Relaxed point defects in Al2SnO5 (Cmcm)

Each is one defect in a periodic cell, named by the atoms that it adds and removes. Nearby atoms may have rearranged, and its site needn't be the most stable one. Unless it was free, the lattice is the bulk crystal's, which may come from another functional.

Co in place of one Sn atom (Al20CoO50Sn9, charge -1, atomic moments summing to 3.9 μB), loosely relaxed in r2SCAN:
80
Lattice="0 -9.5708 0 0 0 10.0575 -9.0923 -4.7854 0" pbc="T T T"
Al -3.654 -8.261 0.548
Al -5.438 -3.475 0.547
O 0.001 -2.985 0.521
Al -7.325 -8.252 0.553
Al 0 -8.309 0.554
Al -1.767 -3.466 0.553
O -7.273 -12.551 0.668
O -5.482 -7.755 0.682
O -1.82 -7.765 0.666
O -3.611 -2.97 0.681
O -7.299 -9.988 1.103
O -3.649 -9.982 1.107
O -5.444 -5.196 1.108
O -1.793 -5.203 1.102
O 0 -0.457 1.133
O -5.431 -12.209 2.514
Sn -7.268 -11.363 2.513
Sn -3.567 -11.363 2.513
O 0 -7.456 2.513
O -7.371 -7.406 2.513
O -3.662 -7.422 2.512
Sn -5.527 -6.577 2.513
Sn -1.824 -6.577 2.512
O -1.722 -2.622 2.511
Co 0 -1.704 2.511
O -7.299 -9.988 3.922
O -3.648 -9.982 3.918
O -5.444 -5.196 3.918
O -1.793 -5.203 3.923
O -0.002 -0.456 3.89
O -5.482 -7.755 4.344
O -3.609 -2.97 4.345
O -7.273 -12.551 4.358
O -1.821 -7.764 4.358
Al -7.325 -8.252 4.471
Al -3.654 -8.261 4.478
Al -0.001 -8.308 4.47
Al -5.438 -3.475 4.478
Al -1.767 -3.467 4.472
O 0 -2.985 4.504
Al -3.635 -10.867 5.55
Al -5.457 -6.082 5.549
Al 0 -1.342 5.51
Al -7.275 -10.866 5.555
Al -1.817 -6.081 5.555
O -5.453 -11.394 5.664
O -7.254 -6.577 5.705
O -3.639 -6.608 5.664
O 0 -6.607 5.697
O -1.839 -1.791 5.706
O -7.233 -9.152 6.128
O 0 -9.175 6.113
O -3.662 -9.147 6.12
O -5.431 -4.362 6.12
O -1.86 -4.367 6.128
O -7.272 -11.708 7.541
Sn -7.266 -7.778 7.541
Sn -3.639 -7.788 7.541
Sn -0.001 -7.817 7.541
O -5.439 -6.898 7.54
O -1.822 -6.923 7.542
Sn -5.454 -3.003 7.541
Sn -1.824 -2.993 7.541
O -3.652 -2.114 7.541
O 0.001 -2.148 7.546
O -7.232 -9.152 8.955
O 0 -9.175 8.967
O -3.662 -9.147 8.962
O -5.431 -4.362 8.962
O -1.86 -4.367 8.955
O -5.453 -11.394 9.418
O -7.252 -6.577 9.378
O -3.64 -6.608 9.419
O 0 -6.607 9.386
O -1.84 -1.792 9.378
Al -7.275 -10.866 9.528
Al -3.636 -10.867 9.533
Al -5.457 -6.081 9.534
Al -1.817 -6.081 9.527
Al 0 -1.343 9.568

Co in place of one Sn atom (Al20CoO50Sn9, charge +1, atomic moments summing to 1.9 μB), loosely relaxed in r2SCAN:
80
Lattice="0 -9.5708 0 0 0 10.0575 -9.0923 -4.7854 0" pbc="T T T"
Al -3.65 -8.257 0.543
Al -5.442 -3.471 0.541
Al -7.281 -8.261 0.558
Al -0.001 -8.258 0.579
Al -1.805 -3.466 0.573
O -7.277 -12.563 0.678
O -5.482 -7.753 0.702
O -1.817 -7.775 0.678
O -3.614 -2.97 0.7
O -9.084 -7.744 0.795
O -7.281 -9.987 1.104
O -3.65 -9.973 1.094
O -5.448 -5.187 1.095
O -1.809 -5.199 1.111
O -9.086 -5.324 1.221
O -5.442 -12.215 2.515
Sn -7.264 -11.359 2.511
Sn -3.619 -11.325 2.512
O 0.001 -7.474 2.513
O -3.651 -7.427 2.512
O -7.365 -7.291 2.529
Sn -1.827 -6.574 2.515
Sn -5.475 -6.54 2.513
O -1.727 -2.506 2.491
Co 0 -1.807 2.511
O -0.007 -0.538 3.801
O -7.283 -9.985 3.915
O -3.645 -9.974 3.932
O -5.444 -5.187 3.931
O -1.811 -5.201 3.922
O -0.008 -2.958 4.229
O -7.277 -12.561 4.347
O -5.479 -7.753 4.326
O -1.817 -7.776 4.348
O -3.609 -2.97 4.322
Al -0.001 -8.257 4.444
Al -7.287 -8.254 4.454
Al -3.65 -8.258 4.483
Al -5.442 -3.471 4.482
Al -1.81 -3.475 4.47
Al -0.003 -1.343 5.519
Al -7.285 -10.871 5.552
Al -3.63 -10.857 5.557
Al -5.463 -6.072 5.556
Al -1.807 -6.089 5.559
O -5.451 -11.392 5.673
O -7.295 -6.609 5.652
O -3.641 -6.604 5.675
O 0.001 -6.628 5.683
O -1.802 -1.826 5.659
O 0.001 -9.188 6.051
O -7.322 -9.143 6.104
O -3.649 -9.144 6.127
O -5.444 -4.359 6.126
O -1.776 -4.36 6.115
O -7.284 -11.72 7.542
Sn -7.28 -7.797 7.537
Sn -3.648 -7.778 7.541
Sn -0.002 -7.844 7.541
O -5.475 -6.897 7.536
O -1.811 -6.934 7.539
Sn -5.445 -2.992 7.541
Sn -1.811 -3.011 7.547
O -3.617 -2.112 7.546
O 0.001 -2.125 7.545
O 0.001 -9.188 9.03
O -7.318 -9.146 8.969
O -3.648 -9.143 8.957
O -5.444 -4.36 8.956
O -1.769 -4.358 8.979
O -5.453 -11.393 9.408
O -7.289 -6.611 9.424
O -3.642 -6.603 9.408
O 0 -6.629 9.4
O -1.799 -1.824 9.431
Al -7.285 -10.874 9.525
Al -3.63 -10.858 9.527
Al -5.463 -6.071 9.527
Al -1.807 -6.086 9.531
Al -9.089 -6.13 9.559

Co in place of one Sn atom (Al20CoO50Sn9, charge +3, atomic moments summing to 3.8 μB), loosely relaxed in r2SCAN:
80
Lattice="0 -9.5708 0 0 0 10.0575 -9.0923 -4.7854 0" pbc="T T T"
Al -3.613 -8.256 0.536
Al -0.001 -8.247 0.501
Al -5.48 -3.471 0.537
Al -7.185 -8.285 0.553
Al -1.909 -3.5 0.554
O 0 -3.004 0.641
O -7.312 -12.557 0.702
O -1.782 -7.767 0.697
O -5.425 -7.738 0.656
O -3.668 -2.954 0.655
O -7.295 -9.992 1.111
O -3.642 -9.971 1.089
O -5.448 -5.186 1.091
O -1.791 -5.206 1.113
O -0.001 -0.476 1.198
Co -0.001 -1.994 2.134
O -7.359 -7.441 2.361
O -1.736 -2.656 2.361
O -5.448 -12.206 2.535
Sn -7.261 -11.341 2.533
Sn -3.618 -11.323 2.499
O -3.645 -7.42 2.537
Sn -1.831 -6.556 2.534
Sn -5.476 -6.538 2.499
O 0 -7.456 2.646
O -7.301 -9.962 3.948
O -3.568 -9.965 3.92
O -5.526 -5.18 3.922
O -0.004 -1.581 3.901
O -1.792 -5.177 3.95
O -5.484 -7.731 4.311
O -3.61 -2.943 4.313
O -7.27 -12.506 4.398
O -1.823 -7.721 4.399
O -0.001 -3.002 4.352
Al -7.187 -8.28 4.534
Al -3.641 -8.237 4.471
Al -0.001 -7.939 4.538
Al -5.452 -3.452 4.47
Al -1.906 -3.496 4.535
Al -7.225 -10.847 5.601
Al -3.63 -10.816 5.56
Al -1.868 -6.063 5.602
Al -5.465 -6.031 5.564
O -5.416 -11.36 5.675
O -7.306 -6.601 5.715
O -3.677 -6.575 5.675
O 0 -6.512 5.712
O -1.789 -1.815 5.716
O 0.001 -9.113 5.936
Al 0 -1.285 5.853
O -3.67 -9.113 6.114
O -5.423 -4.327 6.114
O -7.264 -9.126 6.152
O -1.833 -4.341 6.153
O -7.276 -11.698 7.487
Sn -3.649 -7.768 7.544
Sn -0.003 -7.771 7.513
O -1.819 -6.913 7.488
Sn -5.444 -2.983 7.545
Sn -7.235 -7.788 7.584
O -5.459 -6.862 7.578
Sn -1.858 -3.006 7.587
O -3.633 -2.08 7.584
O -0.001 -2.097 7.571
O -0.001 -9.161 8.941
O -7.302 -9.149 8.981
O -3.615 -9.134 8.953
O -1.79 -4.368 8.984
O -5.483 -4.348 8.953
O -9.091 -11.406 9.369
O -5.493 -11.376 9.405
O -7.297 -6.6 9.427
O -3.603 -6.588 9.404
O -1.794 -1.815 9.429
Al 0.001 -1.303 9.425
Al -7.288 -10.869 9.535
Al -3.665 -10.846 9.519
Al -5.428 -6.06 9.519
Al -1.804 -6.088 9.54

Co in place of one Sn atom (Al20CoO50Sn9, charge -3, atomic moments summing to 3.7 μB), loosely relaxed in r2SCAN:
80
Lattice="0 -9.5708 0 0 0 10.0575 -9.0923 -4.7854 0" pbc="T T T"
Al -3.652 -8.263 0.543
Al -5.442 -3.477 0.543
O 0 -3 0.498
O -7.266 -12.546 0.644
Al 0 -8.32 0.552
Al -7.328 -8.249 0.579
O -5.471 -7.756 0.644
O -1.827 -7.761 0.645
Al -1.764 -3.463 0.579
O -3.623 -2.971 0.643
O -7.287 -9.994 1.1
O -3.649 -9.986 1.109
O -9.09 -5.201 1.115
O -5.44 -5.199 1.109
O -1.801 -5.209 1.099
O -9.091 -12.247 2.513
O -5.423 -12.236 2.513
Sn -7.264 -11.368 2.514
Sn -3.554 -11.379 2.512
O -7.314 -7.527 2.512
O -3.668 -7.45 2.51
Sn -5.538 -6.593 2.512
Sn -1.827 -6.584 2.513
O -1.779 -2.744 2.513
Co -0.001 -1.734 2.515
O -7.29 -9.993 3.925
O -3.652 -9.985 3.915
O -5.44 -5.198 3.914
O -1.804 -5.208 3.925
O -0.004 -0.417 3.915
O -7.265 -12.547 4.381
Al -7.327 -8.248 4.447
O -5.469 -7.757 4.378
O -1.827 -7.761 4.38
Al -1.765 -3.463 4.447
O -3.624 -2.971 4.381
Al -3.651 -8.264 4.482
Al 0 -8.321 4.476
Al -5.441 -3.478 4.482
O 0 -3 4.527
Al -3.634 -10.875 5.545
Al -5.458 -6.089 5.544
Al 0 -1.323 5.471
Al -7.276 -10.86 5.555
Al -1.817 -6.075 5.555
O -5.454 -11.383 5.657
O -7.251 -6.568 5.684
O -3.639 -6.598 5.652
O -0.001 -6.586 5.674
O -1.841 -1.783 5.687
O -9.091 -13.95 6.132
O -3.658 -9.154 6.118
O -7.227 -9.146 6.122
O -5.433 -4.368 6.118
O -1.865 -4.361 6.123
O -7.272 -11.667 7.541
Sn -7.274 -7.769 7.541
Sn -3.638 -7.787 7.541
Sn -0.003 -7.797 7.542
O -9.091 -6.914 7.532
O -5.443 -6.877 7.542
O -1.823 -6.877 7.542
Sn -5.456 -2.999 7.54
Sn -1.815 -2.985 7.541
O -3.649 -2.097 7.544
O -3.66 -9.153 8.965
O -0.001 -9.164 8.954
O -7.232 -9.145 8.961
O -5.437 -4.366 8.965
O -1.865 -4.359 8.961
O -5.454 -11.383 9.427
O -7.254 -6.568 9.396
O -3.638 -6.597 9.431
O 0.001 -6.586 9.409
O -1.837 -1.783 9.395
Al -7.275 -10.86 9.528
Al -3.633 -10.876 9.536
Al -5.459 -6.089 9.536
Al -1.817 -6.075 9.527
Al 0 -1.321 9.619

Co in place of one Sn atom (Al20CoO50Sn9, charge -2, atomic moments summing to 2.9 μB), loosely relaxed in r2SCAN:
80
Lattice="0 -9.5708 0 0 0 10.0575 -9.0923 -4.7854 0" pbc="T T T"
Al -3.652 -8.265 0.542
Al -5.441 -3.479 0.542
O 0 -2.998 0.498
Al 0 -8.322 0.55
Al -7.328 -8.249 0.579
O -5.466 -7.749 0.649
Al -1.765 -3.463 0.579
O -3.627 -2.964 0.648
O -7.265 -12.54 0.662
O -1.828 -7.754 0.66
O -7.288 -9.996 1.101
O -3.657 -9.985 1.11
O -5.435 -5.2 1.109
O -1.804 -5.21 1.1
O -0.001 -0.417 1.108
O -5.422 -12.215 2.514
Sn -7.261 -11.366 2.513
Sn -3.553 -11.376 2.513
O -7.309 -7.52 2.513
O -3.669 -7.429 2.513
O 0 -7.435 2.514
Sn -5.54 -6.59 2.513
Sn -1.831 -6.58 2.513
O -1.783 -2.735 2.512
Co 0 -1.732 2.511
O -7.288 -9.996 3.925
O -3.655 -9.985 3.916
O -5.436 -5.2 3.917
O -1.804 -5.21 3.925
O -0.001 -0.416 3.912
O -7.266 -12.54 4.364
Al -7.328 -8.249 4.446
O -1.828 -7.754 4.365
O -5.466 -7.749 4.378
Al -1.764 -3.463 4.446
O -3.625 -2.964 4.378
Al -3.651 -8.265 4.483
Al 0 -8.321 4.471
Al -5.441 -3.479 4.483
O 0 -2.998 4.527
Al -3.633 -10.876 5.549
Al -5.459 -6.09 5.549
Al 0 -1.321 5.466
Al -7.275 -10.858 5.558
Al -1.817 -6.072 5.558
O -5.457 -11.387 5.68
O -7.253 -6.568 5.706
O -3.635 -6.601 5.68
O 0 -6.589 5.699
O -1.839 -1.783 5.706
O -3.65 -9.151 6.124
O -0.001 -9.16 6.131
O -7.227 -9.145 6.125
O -5.442 -4.365 6.123
O -1.866 -4.36 6.126
O -7.269 -11.698 7.541
Sn -7.275 -7.77 7.541
Sn -3.644 -7.785 7.541
Sn 0.001 -7.799 7.54
O -9.091 -6.931 7.549
O -5.443 -6.902 7.54
O -1.824 -6.914 7.542
Sn -5.453 -3 7.541
Sn -1.814 -2.985 7.542
O -3.65 -2.119 7.54
O 0 -9.161 8.948
O -3.651 -9.151 8.959
O -7.226 -9.146 8.958
O -5.442 -4.365 8.959
O -1.867 -4.36 8.957
O -5.457 -11.387 9.402
O -7.251 -6.57 9.379
O -3.636 -6.601 9.403
O 0 -6.59 9.385
O -1.842 -1.785 9.378
Al -7.276 -10.858 9.525
Al -3.634 -10.875 9.535
Al -5.459 -6.09 9.534
Al -1.817 -6.073 9.525
Al 0 -1.324 9.611

Co in place of one Sn atom (Al20CoO50Sn9, atomic moments summing to 1 μB), loosely relaxed in r2SCAN:
80
Lattice="0 -9.5708 0 0 0 10.0575 -9.0923 -4.7854 0" pbc="T T T"
Al -3.649 -8.258 0.539
Al -5.443 -3.473 0.539
Al 0 -8.306 0.604
Al -7.292 -8.248 0.574
Al -1.8 -3.461 0.575
O -7.271 -12.555 0.682
O -1.822 -7.769 0.681
O -5.473 -7.749 0.681
O -3.62 -2.964 0.68
O 0.001 -2.953 0.785
O -7.275 -9.984 1.109
O -3.659 -9.973 1.096
O -5.434 -5.188 1.096
O -1.816 -5.198 1.109
O 0.001 -0.51 1.202
O -5.432 -12.212 2.515
Sn -7.262 -11.362 2.513
Sn -3.602 -11.33 2.513
O 0 -7.465 2.512
O -3.661 -7.425 2.513
O -7.351 -7.336 2.514
Sn -1.83 -6.577 2.513
Sn -5.491 -6.544 2.513
O -1.742 -2.551 2.509
Co 0 -1.814 2.51
O -0.002 -0.508 3.818
O -7.276 -9.983 3.915
O -3.657 -9.974 3.93
O -5.434 -5.188 3.93
O -1.815 -5.198 3.917
O -0.001 -2.951 4.238
O -7.272 -12.555 4.344
O -1.822 -7.768 4.345
O -5.473 -7.748 4.346
O -3.618 -2.963 4.346
Al 0 -8.306 4.419
Al -7.293 -8.247 4.45
Al -3.649 -8.258 4.487
Al -5.443 -3.472 4.486
Al -1.8 -3.462 4.452
Al 0 -1.326 5.468
Al -7.292 -10.87 5.551
Al -3.626 -10.866 5.554
Al -5.466 -6.08 5.554
Al -1.8 -6.085 5.552
O -5.456 -11.387 5.682
O -7.291 -6.609 5.662
O -3.636 -6.6 5.683
O 0 -6.622 5.681
O -1.802 -1.823 5.664
O 0 -9.183 6.062
O -7.318 -9.143 6.107
O -3.64 -9.148 6.128
O -5.453 -4.363 6.128
O -1.775 -4.358 6.109
O -7.287 -11.716 7.541
Sn -7.287 -7.791 7.541
Sn -3.643 -7.776 7.542
Sn -0.001 -7.844 7.54
O -5.471 -6.906 7.54
O -1.807 -6.932 7.542
Sn -5.452 -2.992 7.541
Sn -1.806 -3.006 7.542
O -3.622 -2.122 7.541
O 0 -2.131 7.55
O 0 -9.183 9.018
O -7.317 -9.144 8.974
O -3.641 -9.148 8.955
O -5.452 -4.363 8.955
O -1.774 -4.358 8.975
O -5.456 -11.388 9.4
O -7.287 -6.61 9.421
O -3.636 -6.601 9.4
O 0.001 -6.623 9.402
O -1.805 -1.824 9.422
Al -7.291 -10.87 9.531
Al -3.628 -10.866 9.53
Al -5.465 -6.08 9.53
Al -1.8 -6.085 9.531
Al 0.001 -1.329 9.607

Co in place of one Sn atom (Al20CoO50Sn9, charge +2, atomic moments summing to 2.8 μB), loosely relaxed in r2SCAN:
80
Lattice="0 -9.5708 0 0 0 10.0575 -9.0923 -4.7854 0" pbc="T T T"
Al -3.647 -8.262 0.529
Al -5.446 -3.476 0.53
Al -7.254 -8.26 0.59
Al -0.001 -8.221 0.586
Al -1.836 -3.473 0.59
O -7.272 -12.567 0.686
O -1.822 -7.776 0.68
O -5.462 -7.739 0.672
O -3.63 -2.954 0.668
O -9.091 -7.811 0.918
O -7.238 -9.992 1.112
O -3.652 -9.971 1.086
O -5.439 -5.185 1.087
O -1.853 -5.206 1.11
O -0.001 -0.58 1.259
O -5.439 -12.23 2.521
Sn -7.257 -11.368 2.513
Sn -3.643 -11.313 2.509
O -0.001 -7.478 2.511
O -3.651 -7.445 2.519
O -7.315 -7.332 2.507
Sn -1.834 -6.58 2.512
Sn -5.449 -6.527 2.509
O -1.778 -2.548 2.5
Co 0 -1.937 2.512
O -0.003 -0.595 3.815
O -7.255 -9.991 3.918
O -3.649 -9.973 3.933
O -5.439 -5.187 3.933
O -1.838 -5.205 3.919
O -0.001 -3.072 4.034
O -7.279 -12.565 4.34
O -1.816 -7.779 4.344
Al -7.248 -8.258 4.438
O -5.462 -7.739 4.357
Al -1.844 -3.473 4.439
O -3.627 -2.954 4.358
Al -3.642 -8.262 4.487
Al -0.001 -8.218 4.453
Al -5.449 -3.474 4.487
Al -7.286 -10.865 5.568
Al -3.628 -10.863 5.551
O -7.35 -6.627 5.596
Al -5.465 -6.076 5.552
Al -1.807 -6.078 5.568
O -1.743 -1.838 5.6
Al 0 -1.263 5.619
O -5.457 -11.38 5.692
O -3.635 -6.593 5.698
O -0.001 -6.605 5.667
O -9.091 -13.917 6.066
O -7.354 -9.129 6.095
O -3.614 -9.148 6.129
O -5.482 -4.361 6.128
O -1.738 -4.343 6.096
O -7.287 -11.69 7.537
Sn -7.299 -7.813 7.546
Sn -3.651 -7.769 7.537
O -5.51 -6.902 7.524
O -1.805 -6.907 7.544
Sn -5.444 -2.985 7.536
Sn -1.794 -3.027 7.547
O -3.584 -2.117 7.53
O 0 -2.074 7.538
Sn 0 -7.796 7.56
O -3.625 -9.146 8.945
O -5.472 -4.361 8.946
O -9.091 -13.94 9.045
O -7.358 -9.134 8.991
O -1.732 -4.348 8.99
O -9.09 -11.398 9.424
O -5.454 -11.384 9.379
O -3.643 -6.595 9.378
Al -7.279 -10.864 9.527
Al -3.627 -10.859 9.524
O -7.329 -6.62 9.467
Al -9.091 -6.079 9.525
Al -5.466 -6.073 9.526
Al -1.813 -6.081 9.525
O -1.761 -1.834 9.466

Fe in place of one Al atom (Al19FeO50Sn10, charge -1, atomic moments summing to 3.9 μB), loosely relaxed in r2SCAN:
80
Lattice="0 -9.5708 0 0 0 10.0575 -9.0923 -4.7854 0" pbc="T T T"
Al -7.275 -8.274 0.525
Al -3.668 -8.264 0.513
Al -5.425 -3.478 0.515
Al -1.817 -3.489 0.525
Fe -0.003 -8.266 0.565
O 0 -3.042 0.613
O -7.167 -12.464 0.673
O -5.452 -7.742 0.666
O -1.928 -7.677 0.673
O -3.641 -2.959 0.668
O -7.273 -9.978 1.105
O -3.646 -9.979 1.1
O -5.447 -5.194 1.101
O -1.818 -5.193 1.105
O 0.001 -0.559 1.102
Sn -7.261 -11.361 2.512
Sn -3.626 -11.349 2.519
O -7.264 -7.482 2.513
Sn -5.468 -6.563 2.52
Sn -1.831 -6.576 2.512
O -1.827 -2.697 2.512
Sn 0 -1.831 2.541
O -5.43 -12.226 2.584
O -3.663 -7.44 2.585
O 0 -7.368 2.724
O -7.239 -9.994 3.93
O -3.618 -9.981 3.928
O -5.473 -5.196 3.929
O -1.853 -5.209 3.931
O -0.002 -0.419 3.924
O -7.251 -12.545 4.407
O -5.475 -7.75 4.393
O -1.843 -7.759 4.41
O -3.617 -2.966 4.39
O 0 -2.996 4.364
Al -7.273 -8.285 4.5
Al -3.647 -8.255 4.496
Al -0.001 -8.246 4.485
Al -5.445 -3.469 4.495
Al -1.819 -3.5 4.5
Al -7.267 -10.892 5.563
Al -3.624 -10.87 5.562
Al -5.469 -6.085 5.563
Al -1.825 -6.108 5.563
Al 0 -1.276 5.561
O -5.434 -11.376 5.681
O -7.292 -6.598 5.684
O -3.657 -6.59 5.683
O 0.001 -6.587 5.69
O -1.801 -1.814 5.684
O -7.283 -9.164 6.129
O -3.66 -9.152 6.129
O 0 -9.134 6.111
O -5.433 -4.366 6.129
O -1.811 -4.38 6.13
O -7.254 -11.703 7.505
Sn -7.274 -7.796 7.539
Sn -3.651 -7.773 7.531
O -5.472 -6.902 7.511
O -1.839 -6.918 7.506
Sn -5.443 -2.987 7.531
Sn -1.817 -3.011 7.539
O 0 -2.16 7.546
O -3.62 -2.117 7.512
Sn 0 -7.779 7.552
O -9.091 -14.021 8.846
O -3.639 -9.146 8.946
O -5.452 -4.36 8.947
O -7.194 -9.155 8.951
O -1.899 -4.369 8.95
O 0 -6.483 9.257
O -5.425 -11.368 9.354
O -7.263 -6.616 9.395
O -3.668 -6.581 9.354
O -1.831 -1.831 9.396
Al -7.27 -10.871 9.525
Al -3.629 -10.861 9.519
Al -5.465 -6.075 9.52
Al -1.823 -6.085 9.524
Al 0 -1.321 9.517

Fe in place of one Al atom (Al19FeO50Sn10, charge +1, atomic moments summing to 3.9 μB), loosely relaxed in r2SCAN:
80
Lattice="0 -9.5708 0 0 0 10.0575 -9.0923 -4.7854 0" pbc="T T T"
Al -7.276 -8.275 0.537
Al -3.681 -8.281 0.549
Fe -0.001 -8.254 0.452
Al -5.411 -3.495 0.549
Al -1.816 -3.488 0.536
O -5.482 -7.767 0.649
O -3.611 -2.981 0.649
O -7.278 -12.554 0.655
O -1.815 -7.767 0.655
O 0.001 -2.935 0.678
O -0.001 -0.385 1.042
O -7.296 -10.003 1.094
O -3.62 -9.997 1.104
O -5.471 -5.213 1.103
O -1.795 -5.217 1.093
O -5.462 -12.236 2.438
O -3.63 -7.45 2.439
Sn -3.645 -11.355 2.521
Sn -7.264 -11.339 2.534
O -7.271 -7.441 2.516
Sn -5.446 -6.571 2.521
Sn -1.828 -6.554 2.534
O -1.823 -2.657 2.516
Sn -0.002 -1.803 2.508
O 0 -7.388 2.657
O -7.237 -9.965 3.929
O -3.657 -9.986 3.935
O -5.435 -5.201 3.935
O -1.854 -5.179 3.929
O 0 -0.409 3.875
O -7.243 -12.527 4.381
Al -0.001 -8.248 4.438
O -5.432 -7.744 4.365
O -1.85 -7.741 4.382
O -3.66 -2.959 4.365
O 0 -2.962 4.369
Al -7.26 -8.253 4.503
Al -3.638 -8.283 4.528
Al -5.455 -3.498 4.528
Al -1.832 -3.468 4.503
Al -7.256 -10.858 5.547
Al -1.836 -6.072 5.548
Al 0 -1.31 5.526
Al -3.644 -10.869 5.569
Al -5.449 -6.083 5.569
O -5.455 -11.384 5.731
O -7.267 -6.603 5.677
O -3.637 -6.598 5.731
O 0 -6.586 5.677
O -1.826 -1.818 5.678
O -7.264 -9.152 6.131
O -0.001 -9.157 6.061
O -1.829 -4.365 6.131
O -3.627 -9.158 6.152
O -5.465 -4.373 6.152
Sn -7.27 -7.787 7.539
Sn -0.001 -7.786 7.45
Sn -1.821 -3 7.54
O 0.001 -2.127 7.535
O -7.291 -11.689 7.598
Sn -3.636 -7.785 7.559
O -5.457 -6.911 7.576
O -1.803 -6.904 7.599
Sn -5.458 -2.999 7.559
O -3.635 -2.126 7.576
O -0.001 -9.203 8.827
O -7.329 -9.157 8.957
O -3.645 -9.155 8.969
O -5.448 -4.37 8.969
O -1.764 -4.371 8.957
O -5.453 -11.394 9.426
O 0.001 -6.653 9.447
O -7.288 -6.602 9.395
O -3.638 -6.608 9.425
O -1.804 -1.816 9.394
Al -7.242 -10.867 9.512
Al -3.622 -10.879 9.524
Al -5.47 -6.094 9.523
Al -1.85 -6.081 9.511
Al 0 -1.336 9.451

Fe in place of one Al atom (Al19FeO50Sn10, charge +3, atomic moments summing to 3.8 μB), loosely relaxed in r2SCAN:
80
Lattice="0 -9.5708 0 0 0 10.0575 -9.0923 -4.7854 0" pbc="T T T"
Al -7.285 -8.279 0.543
Al -3.702 -8.293 0.543
Fe -0.001 -8.221 0.526
Al -5.388 -3.505 0.545
Al -1.804 -3.491 0.539
O -7.293 -12.598 0.597
O -1.802 -7.806 0.594
O -5.498 -7.769 0.664
O -9.09 -7.691 0.69
O -3.594 -2.991 0.66
O -7.284 -10.014 1.08
O -3.618 -10.005 1.102
O -5.479 -5.218 1.107
O -1.809 -5.225 1.076
O -0.004 -0.359 1.081
O -0.002 -7.427 2.331
O -5.478 -12.246 2.424
O -3.613 -7.466 2.429
Sn -3.645 -11.375 2.513
Sn -7.267 -11.335 2.524
O -7.281 -7.447 2.548
Sn -5.446 -6.591 2.517
Sn -1.828 -6.545 2.522
O -1.814 -2.662 2.541
Sn -0.003 -1.796 2.551
O -7.291 -9.974 3.93
O -3.654 -9.997 3.933
O -9.09 -5.193 3.933
O -5.437 -5.213 3.933
O -1.797 -5.188 3.924
O -7.307 -12.539 4.327
O -5.422 -7.773 4.349
O -1.784 -7.75 4.33
O -3.671 -2.976 4.353
O -0.005 -2.956 4.399
Al -7.266 -8.25 4.495
Al -3.615 -8.281 4.503
Al -5.476 -3.497 4.508
Al -1.834 -3.468 4.484
Al -0.001 -8.297 4.557
Al -1.821 -6.057 5.549
Al -3.655 -10.876 5.579
Al -7.27 -10.838 5.56
Al -9.091 -6.109 5.579
Al -5.437 -6.083 5.586
O -5.483 -11.391 5.691
O -7.253 -6.6 5.674
O -3.614 -6.608 5.692
O 0.001 -6.602 5.705
O -1.837 -1.81 5.681
O -3.593 -9.153 6.131
O -7.265 -9.139 6.13
O -5.499 -4.367 6.134
O -1.845 -4.355 6.125
O 0 -9.174 6.173
Sn -7.263 -7.774 7.541
Sn 0.001 -7.742 7.508
O -9.088 -6.876 7.534
Sn -1.823 -2.987 7.537
O -7.278 -11.674 7.612
Sn -3.637 -7.795 7.555
O -5.444 -6.897 7.557
O -1.814 -6.89 7.613
Sn -5.459 -3.011 7.552
O -3.649 -2.114 7.552
O -3.68 -9.16 8.962
O -7.332 -9.139 8.958
O -0.001 -9.121 8.975
O -5.407 -4.378 8.966
O -1.75 -4.353 8.952
O -5.45 -11.414 9.443
O -7.287 -6.575 9.387
O -3.641 -6.621 9.442
O -1.806 -1.794 9.384
O -9.09 -11.424 9.461
Al -7.231 -10.852 9.488
Al -3.626 -10.877 9.514
Al -5.467 -6.099 9.519
Al -1.86 -6.066 9.488
Al 0 -1.337 9.495

Fe in place of one Al atom (Al19FeO50Sn10, charge -2, atomic moments summing to 3.2 μB), loosely relaxed in r2SCAN:
80
Lattice="0 -9.5708 0 0 0 10.0575 -9.0923 -4.7854 0" pbc="T T T"
Al -7.275 -8.273 0.522
Al -3.668 -8.265 0.51
Al -5.425 -3.479 0.512
Al -1.818 -3.488 0.521
Fe -9.091 -13.053 0.571
O -5.451 -7.746 0.646
O -3.643 -2.961 0.646
O -0.001 -3.047 0.594
O -7.168 -12.464 0.652
O -1.926 -7.678 0.651
O -7.274 -9.979 1.099
O -3.645 -9.979 1.094
O -9.087 -5.347 1.103
O -5.443 -5.193 1.095
O -1.815 -5.193 1.099
Sn -7.26 -11.359 2.513
Sn -3.624 -11.35 2.519
O -7.268 -7.508 2.514
Sn -5.469 -6.565 2.52
Sn -1.831 -6.577 2.512
O -1.826 -2.723 2.515
Sn 0 -1.836 2.548
O -5.432 -12.252 2.582
O -3.66 -7.467 2.583
O -9.091 -12.171 2.726
O -7.239 -9.994 3.934
O -3.623 -9.98 3.933
O -5.471 -5.194 3.933
O -1.853 -5.21 3.933
O -0.001 -0.417 3.928
O -7.25 -12.548 4.431
O -5.472 -7.755 4.414
O -1.841 -7.764 4.431
O -3.62 -2.97 4.413
O 0 -3.002 4.384
Al -7.27 -8.284 4.501
Al -3.647 -8.255 4.498
Al 0.001 -8.245 4.492
Al -5.445 -3.47 4.498
Al -1.822 -3.5 4.501
Al -7.267 -10.896 5.563
Al -3.623 -10.871 5.563
Al -5.469 -6.085 5.563
Al -1.824 -6.11 5.563
Al 0 -1.276 5.564
O -5.435 -11.368 5.677
O -7.292 -6.593 5.667
O -3.657 -6.584 5.676
O 0 -6.583 5.686
O -1.801 -1.806 5.669
O -9.09 -13.919 6.117
O -7.283 -9.168 6.128
O -3.656 -9.152 6.131
O -5.434 -4.366 6.13
O -1.81 -4.382 6.128
O -7.254 -11.693 7.506
Sn -7.276 -7.794 7.535
Sn -3.655 -7.769 7.531
O -5.477 -6.878 7.511
O -1.84 -6.907 7.507
Sn -5.437 -2.983 7.53
Sn -1.815 -3.009 7.535
O -3.615 -2.093 7.513
O 0.001 -2.136 7.539
Sn -0.001 -7.774 7.556
O -0.009 -9.236 8.849
O -3.636 -9.146 8.946
O -5.462 -4.359 8.947
O -1.905 -4.369 8.95
O -7.193 -9.154 8.95
O 0 -6.469 9.256
O -5.425 -11.358 9.358
O -7.264 -6.611 9.41
O -3.669 -6.573 9.358
O -1.827 -1.827 9.411
Al -7.269 -10.87 9.521
Al -3.627 -10.863 9.517
Al -5.466 -6.076 9.518
Al -1.824 -6.086 9.521
Al 0 -1.323 9.518
